Relaxed surfaces of Y3Al2Ga3O12 (Ia-3d)

Miller indices refer to the conventional cell with roughly a = 12.2 Å. A slab's termination, or an adsorbate's site, needn't be the most stable one. Unless it was free, the lattice is the bulk crystal's, which may come from another functional.

A (100) slab (16 Al, 24 Ga, 96 O and 24 Y atoms), relaxed in r2SCAN with the first 68 atoms held:
160
Lattice="12.1566 0 0 0 12.1566 0 0 0 27.4566" pbc="T T F"
O 10.374 0.335 11.57
O 1.783 5.743 11.57
O 7.861 6.413 11.57
O 4.295 11.822 11.57
O 0.639 1.783 11.874
O 11.518 4.295 11.874
O 5.439 7.861 11.874
O 6.717 10.374 11.874
Al 0 0 12.209
Al 6.078 0 12.209
Y 3.039 1.52 12.209
Ga 9.117 1.52 12.209
Ga 3.039 4.559 12.209
Y 9.117 4.559 12.209
Al 0 6.078 12.209
Al 6.078 6.078 12.209
Y 3.039 7.598 12.209
Ga 9.117 7.598 12.209
Ga 3.039 10.637 12.209
Y 9.117 10.637 12.209
O 5.439 1.783 12.544
O 6.717 4.295 12.544
O 0.639 7.861 12.544
O 11.518 10.374 12.544
O 7.861 0.335 12.848
O 4.295 5.743 12.848
O 10.374 6.413 12.848
O 1.783 11.822 12.848
O 9.756 2.704 13.465
O 2.4 3.374 13.465
O 8.478 8.782 13.465
O 3.678 9.453 13.465
Y 0 3.039 13.728
Ga 6.078 3.039 13.728
Ga 0 9.117 13.728
Y 6.078 9.117 13.728
O 11.822 0.639 13.992
O 0.335 5.439 13.992
O 6.413 6.717 13.992
O 5.743 11.518 13.992
O 3.374 1.256 14.609
O 8.782 4.822 14.609
O 2.704 7.335 14.609
O 9.453 10.9 14.609
O 7.335 2.4 14.913
O 4.822 3.678 14.913
O 10.9 8.478 14.913
O 1.256 9.756 14.913
Y 1.52 0 15.248
Ga 4.559 0 15.248
Y 7.598 0 15.248
Ga 10.637 0 15.248
Al 3.039 3.039 15.248
Al 9.117 3.039 15.248
Ga 1.52 6.078 15.248
Y 4.559 6.078 15.248
Ga 7.598 6.078 15.248
Y 10.637 6.078 15.248
Al 3.039 9.117 15.248
Al 9.117 9.117 15.248
O 1.256 2.4 15.583
O 10.9 3.678 15.583
O 4.822 8.478 15.583
O 7.335 9.756 15.583
O 9.453 1.256 15.887
O 2.704 4.822 15.887
O 8.782 7.335 15.887
O 3.374 10.9 15.887
Ga 0 9.117 7.603
Y 0 3.039 7.802
O 5.855 6.496 7.879
O 6.301 11.739 7.879
O 0.253 0.841 7.958
O 11.903 5.237 7.958
O 9.551 7.417 8.547
O 2.605 10.817 8.547
O 8.867 1.341 8.653
O 3.29 4.737 8.653
O 1.273 8.387 8.666
O 10.884 9.848 8.666
O 4.72 2.257 8.888
O 7.436 3.821 8.888
Ga 7.569 0.052 9.037
Ga 4.588 6.026 9.037
Ga 10.674 6.083 9.097
Ga 1.482 12.151 9.097
Y 10.61 0.095 9.25
Y 1.547 5.983 9.25
Y 7.536 6.148 9.164
Y 4.62 12.087 9.164
Al 9.132 9.036 9.339
Al 3.024 9.199 9.339
O 10.857 2.578 9.433
Al 3.191 3.022 9.36
Al 8.965 3.056 9.36
O 1.299 3.501 9.433
O 7.463 8.467 9.603
O 4.694 9.767 9.603
O 3.335 7.352 9.664
O 8.821 10.883 9.664
O 2.629 1.245 9.791
O 9.528 4.833 9.791
O 11.854 6.726 10.407
O 0.303 11.509 10.407
O 6.477 0.621 10.451
Y 6.078 3.039 10.484
O 5.68 5.457 10.451
Ga 6.078 9.117 10.581
Ga 0 3.039 10.71
Y 0 9.117 10.711
O 8.47 2.723 11.036
O 3.687 3.356 11.036
O 9.864 8.808 11.002
O 2.292 9.427 11.002
O 5.761 0.662 16.413
O 6.395 5.416 16.413
O 0.287 6.658 16.461
O 11.87 11.577 16.461
Y 6.078 3.039 16.725
Ga 6.078 9.117 16.727
Ga 0 3.039 16.905
Y 0 9.117 17.01
O 3.705 2.696 17.068
O 8.451 3.382 17.068
O 2.424 8.761 17.058
O 9.732 9.474 17.058
O 4.285 6.373 17.727
O 7.872 11.862 17.727
O 11.416 1.749 17.977
O 0.741 4.329 17.977
O 6.454 7.839 17.987
O 5.702 10.396 17.987
Al 6.033 0.034 18.064
O 1.842 0.619 18.084
O 10.314 5.459 18.084
Al 6.124 6.044 18.064
Al 12.1 0.015 18.187
Al 0.057 6.063 18.187
Y 9.149 1.528 18.264
Y 3.007 4.55 18.264
Y 9.258 7.583 18.299
Y 2.899 10.652 18.299
Ga 3.035 7.621 18.398
Ga 9.122 10.614 18.398
O 11.413 7.687 18.54
O 0.743 10.548 18.54
Ga 3.395 1.564 18.571
O 6.545 1.659 18.586
O 5.612 4.419 18.586
Ga 8.762 4.515 18.571
O 4.412 0.069 18.889
O 7.744 6.009 18.889
O 1.784 6.389 18.895
O 10.373 11.846 18.895
O 3.895 8.845 19.5
O 8.262 9.389 19.5
Y 6.078 9.117 19.639
Ga 6.078 3.039 19.67
O 4.057 2.827 19.809
O 8.099 3.251 19.809

A (110) slab (16 Al, 24 Ga, 96 O and 24 Y atoms), relaxed in r2SCAN:
160
Lattice="10.5279 0 0 -3.5093 9.9258 0 0 0 32.492" pbc="T T F"
O -1.164 6.623 7.664
O 6.018 7.798 7.889
O 6.71 4.977 7.964
Al 8.431 5.277 7.969
O 1.476 3.962 8.171
O -0.515 1.528 8.341
O 6.941 1.728 8.281
Ga 6.151 3.288 8.668
Ga 5.374 6.347 8.657
Y 2.075 2.12 8.761
O 4.359 3.227 8.841
Y -0.524 8.272 8.827
O 3.409 9.002 8.82
Y 5.63 9.583 8.88
O 4.3 0.189 9.077
Al 6.059 0.539 9.166
O 3.594 5.966 9.181
O -2.044 9.779 9.215
O -1.416 4.398 9.311
Ga 9.508 2.557 9.722
Y 0.901 4.978 9.836
Ga 2.896 7.545 9.825
O 1.055 7.259 10.108
O 0.689 2.794 10.467
O 6.595 3.668 10.482
O 5.844 6.315 10.474
Y 4.365 4.223 10.829
O -1.482 7.675 10.824
Ga 4.117 0.696 10.905
O 3.102 2.158 10.933
Ga -2.485 9.237 10.916
O 5.982 0.96 10.987
Y 7.823 5.565 11.045
O 8.575 1.79 11.093
O 6.223 8.971 11.099
O 3.663 8.039 11.378
O 2.241 4.41 11.707
O -0.469 5.579 11.779
Al 7.008 2.464 11.853
Al 5.291 7.426 11.949
Al 1.652 2.522 12.024
Al 0.01 7.391 11.991
O 0.422 9.269 12.107
O 1.27 0.581 12.223
O 5.395 3.128 12.711
O 7.86 4.061 12.696
O 4.477 5.816 12.679
O 6.885 6.749 12.784
Y 9.594 0.614 12.9
Y 2.651 9.28 12.935
Ga 2.687 5.62 13.021
O 1.564 7.089 12.979
O 0.128 2.815 13.063
Ga -0.881 4.34 13.072
O 7.413 1.339 13.357
O 4.893 8.599 13.452
O 2.57 2.296 13.683
O -0.876 7.641 13.652
Y 2.592 0.001 14.148
Ga 4.36 2.467 14.081
Y 6.117 4.942 14.103
Ga 7.892 7.442 14.159
O 4.752 0.729 14.522
O -3.031 9.164 14.6
O 2.302 5.025 14.731
O -0.558 4.903 14.788
Ga 7.861 1.837 15.101
Ga 4.398 8.076 15.146
O 2.614 8.54 15.149
O 9.629 1.347 15.181
Y 0.848 3.076 15.216
Y 0.871 6.811 15.173
O 4.702 3.686 15.417
O 7.565 3.606 15.547
O 7.546 6.201 15.46
O 4.702 6.299 15.544
O 0.151 8.848 16.016
O 1.556 1.053 16.084
Al 3.493 4.954 16.223
Al 1.727 9.915 16.225
Al 8.757 4.954 16.269
Al 6.991 9.915 16.267
O 6.82 1.053 16.408
O 5.415 8.848 16.476
O 2.302 3.606 16.945
O -0.562 6.299 16.948
O 2.282 6.201 17.032
O -0.562 3.686 17.075
O 4.365 1.347 17.311
Y 6.112 3.076 17.276
Y 6.135 6.811 17.319
Ga -0.866 8.076 17.346
O -2.65 8.54 17.343
Ga 2.597 1.837 17.391
O 4.706 4.903 17.704
O 7.566 5.025 17.761
O 2.233 9.164 17.892
O 10.016 0.729 17.97
Y 7.856 0.001 18.344
Ga 2.628 7.442 18.333
Ga 9.624 2.467 18.411
Y 0.853 4.942 18.389
O 7.834 2.296 18.809
O 4.388 7.641 18.84
O -0.371 8.599 19.04
O 2.149 1.339 19.135
O 5.392 2.815 19.429
Ga 4.383 4.34 19.42
Ga 7.951 5.62 19.471
O 6.828 7.089 19.513
Y 4.33 0.614 19.592
Y -2.613 9.28 19.557
O 1.621 6.749 19.708
O 0.131 3.128 19.781
O 2.596 4.061 19.796
O -0.787 5.816 19.813
O 6.534 0.581 20.269
O 5.686 9.269 20.385
Al 6.916 2.522 20.468
Al 0.027 7.426 20.543
Al 5.274 7.391 20.501
Al 1.745 2.464 20.639
O 4.795 5.579 20.713
O 7.505 4.41 20.785
O -1.601 8.039 21.114
O 3.311 1.79 21.399
Y 2.559 5.565 21.447
O 0.959 8.971 21.393
O 0.718 0.96 21.505
Ga 9.381 0.696 21.587
O 8.366 2.158 21.559
Ga 2.779 9.237 21.576
Y -0.899 4.223 21.663
O 3.782 7.675 21.668
O 5.953 2.794 22.025
O 1.332 3.668 22.01
O 0.58 6.315 22.018
O 6.319 7.259 22.384
Y 6.165 4.978 22.656
Ga -2.368 7.545 22.667
Ga 4.244 2.557 22.77
O 3.848 4.398 23.181
Al 0.795 0.539 23.326
O -1.67 5.966 23.311
O 3.22 9.779 23.277
O 9.564 0.189 23.415
Y 0.366 9.583 23.612
Y 7.339 2.12 23.731
O -0.905 3.227 23.651
Y 4.74 8.272 23.665
O -1.855 9.002 23.672
Ga 0.887 3.288 23.824
Ga 0.11 6.347 23.835
O 4.749 1.528 24.151
O 1.677 1.728 24.211
O 6.74 3.962 24.321
O 1.446 4.977 24.528
Al 3.167 5.277 24.523
O 0.754 7.798 24.603
O 4.1 6.623 24.828

A (100) slab (16 Al, 24 Ga, 96 O and 24 Y atoms), relaxed in r2SCAN with the first 64 atoms held:
160
Lattice="12.1566 0 0 0 12.1566 0 0 0 27.1933" pbc="T T F"
O 1.783 0.335 11.57
O 10.374 5.743 11.57
O 4.295 6.413 11.57
O 7.861 11.822 11.57
O 11.518 1.783 11.874
O 0.639 4.295 11.874
O 6.717 7.861 11.874
O 5.439 10.374 11.874
Al 0 0 12.209
Al 6.078 0 12.209
Ga 3.039 1.52 12.209
Y 9.117 1.52 12.209
Y 3.039 4.559 12.209
Ga 9.117 4.559 12.209
Al 0 6.078 12.209
Al 6.078 6.078 12.209
Ga 3.039 7.598 12.209
Y 9.117 7.598 12.209
Y 3.039 10.637 12.209
Ga 9.117 10.637 12.209
O 6.717 1.783 12.544
O 5.439 4.295 12.544
O 11.518 7.861 12.544
O 0.639 10.374 12.544
O 4.295 0.335 12.848
O 7.861 5.743 12.848
O 1.783 6.413 12.848
O 10.374 11.822 12.848
O 2.4 2.704 13.465
O 9.756 3.374 13.465
O 3.678 8.782 13.465
O 8.478 9.453 13.465
Y 0 3.039 13.728
Ga 6.078 3.039 13.728
Ga 0 9.117 13.728
Y 6.078 9.117 13.728
O 0.335 0.639 13.992
O 11.822 5.439 13.992
O 5.743 6.717 13.992
O 6.413 11.518 13.992
O 8.782 1.256 14.609
O 3.374 4.822 14.609
O 9.453 7.335 14.609
O 2.704 10.9 14.609
O 4.822 2.4 14.913
O 7.335 3.678 14.913
O 1.256 8.478 14.913
O 10.9 9.756 14.913
Ga 1.52 0 15.248
Y 4.559 0 15.248
Ga 7.598 0 15.248
Y 10.637 0 15.248
Al 3.039 3.039 15.248
Al 9.117 3.039 15.248
Y 1.52 6.078 15.248
Ga 4.559 6.078 15.248
Y 7.598 6.078 15.248
Ga 10.637 6.078 15.248
Al 3.039 9.117 15.248
Al 9.117 9.117 15.248
O 10.9 2.4 15.583
O 1.256 3.678 15.583
O 7.335 8.478 15.583
O 4.822 9.756 15.583
Ga 6.078 3.039 7.328
Ga 0 9.117 7.328
Y 0 3.039 7.811
Y 6.078 9.117 7.811
O 11.88 0.85 7.935
O 0.277 5.229 7.935
O 6.355 6.928 7.935
O 5.801 11.307 7.935
O 3.34 1.305 8.569
O 8.817 4.773 8.569
O 2.738 7.383 8.569
O 9.418 10.851 8.569
O 7.332 2.361 8.747
O 4.825 3.717 8.747
O 10.903 8.439 8.747
O 1.253 9.796 8.747
Ga 4.572 0.001 9.048
Ga 10.651 -0.001 9.048
Ga 1.506 6.079 9.048
Ga 7.584 6.078 9.048
Y 1.507 0.034 9.264
Al 3.217 3.007 9.314
Al 8.939 3.072 9.314
Y 10.65 6.044 9.264
Y 4.572 6.113 9.264
Al 2.861 9.085 9.314
Al 9.296 9.15 9.314
Y 7.585 12.122 9.264
O 1.325 2.573 9.416
O 10.832 3.505 9.416
O 4.754 8.651 9.416
O 7.403 9.583 9.416
O 9.425 1.264 9.646
O 2.732 4.814 9.646
O 8.81 7.342 9.646
O 3.347 10.893 9.646
O 5.726 0.617 10.368
O 6.431 5.462 10.368
O 0.352 6.695 10.368
O 11.804 11.54 10.368
Ga 0 3.039 10.725
Y 6.078 3.039 10.694
Y 0 9.117 10.694
Ga 6.078 9.117 10.725
O 3.735 2.707 10.979
O 8.422 3.371 10.979
O 2.344 8.786 10.979
O 9.813 9.449 10.979
O 2.721 1.243 15.801
O 9.435 4.835 15.801
O 3.357 7.322 15.801
O 8.8 10.913 15.801
O 6.394 0.714 16.38
O 5.763 5.365 16.38
O 11.841 6.792 16.38
O 0.315 11.443 16.38
Ga 0 3.039 16.884
Ga 6.078 9.117 16.884
O 8.49 2.7 16.981
Y 6.078 3.039 16.982
O 3.667 3.378 16.981
O 9.745 8.778 16.981
Y 0 9.117 16.982
O 2.411 9.456 16.981
O 10.399 0.403 17.636
O 1.758 5.675 17.636
O 7.836 6.481 17.636
O 4.32 11.754 17.636
O 0.663 1.657 17.811
O 11.494 4.421 17.811
O 5.415 7.735 17.811
O 6.741 10.5 17.811
Al 6.152 0.044 18.077
Al 6.005 6.034 18.077
Al 12.083 6.122 18.077
Al 0.074 12.112 18.077
Y 2.949 1.525 18.299
Y 9.207 4.553 18.299
Y 3.129 7.604 18.299
Y 9.028 10.631 18.299
Ga 9.091 1.57 18.359
Ga 3.066 4.508 18.359
Ga 9.144 7.648 18.359
Ga 3.012 10.587 18.359
O 5.308 1.602 18.551
O 6.849 4.476 18.551
O 0.771 7.68 18.551
O 11.386 10.555 18.551
O 7.82 0.338 18.783
O 4.336 5.741 18.783
O 10.415 6.416 18.783
O 1.742 11.819 18.783
O 9.615 2.831 19.518
O 2.542 3.247 19.518
O 8.62 8.909 19.518
O 3.536 9.326 19.518
